Computed properties of SrPbSeO6 (P312)

This crystal was built from SrPbTeO6 (P312; itself a constructed crystal) by replacing Te by Se.

Our DFT code relaxed the cell in r2SCAN, with our DFT code's soft PAW datasets, plane waves to 500 eV, Gaussian smearing of 0.02 eV. That geometry also served for the hybrid HSE06 (our DFT code). A copy was also relaxed with PBEsol (our DFT code).

Computing times, on virtual CPUs of a shared AMD EPYC server
Method | k-points | One run
r2SCAN (our DFT code) | 5×5×5 | 27 s on 1 CPU
PBEsol (our DFT code) | 5×5×5 | 24 s on 1 CPU
TASK (VASP) | 5×5×5 | not given
SCAN0 (VASP) | 3×3×3 | not given
HSE06 (our DFT code) | 3×3×3 | 41 s on 1 CPU
One run is the wall time to compute the 9-atom cell from scratch, at fixed geometry with those k-points, plus any analysis of its bands, orbitals and charges, which differs between methods.

Spin-orbit coupling is left out of the properties listed below, though the crystal holds Pb.

{"space_group": "P312 (No. 149)", "abc_angstrom": [5.306, 5.306, 5.289], "angles": [90, 90, 120], "sites": [["O", "6l", 0.6518, 0.0494, 0.2982], ["Sr", "1a", 0, 0, 0], ["Se", "1f", 0.6667, 0.3333, 0.5], ["Pb", "1d", 0.3333, 0.6667, 0.5]]}

Band gap (eV): r2SCAN gives 2.06, HSE06 gives 3.12, PBEsol gives 1.57
Formation energy (eV/atom): r2SCAN gives −1.376, PBEsol gives −1.335
Volume per atom (Å³): r2SCAN gives 14.33, PBEsol gives 14.27
Mean static permittivity: r2SCAN gives 12.1, PBEsol gives 12.9
Bulk modulus (GPa): PBEsol gives 91

In r2SCAN the gap is indirect; the valence edge is mainly O p. SCAN0 typically makes a semiconductor's gap 0.7 eV too wide. The hybrid SCAN0 in the program VASP disagrees on the band gap, giving 4.03 eV. TASK in the program GPAW has no result, as it didn't converge within the allowed steps. TASK in the program GPAW has no result, as it didn't converge within the allowed steps.

At 0 K, r2SCAN finds no imaginary vibration at the zone centre.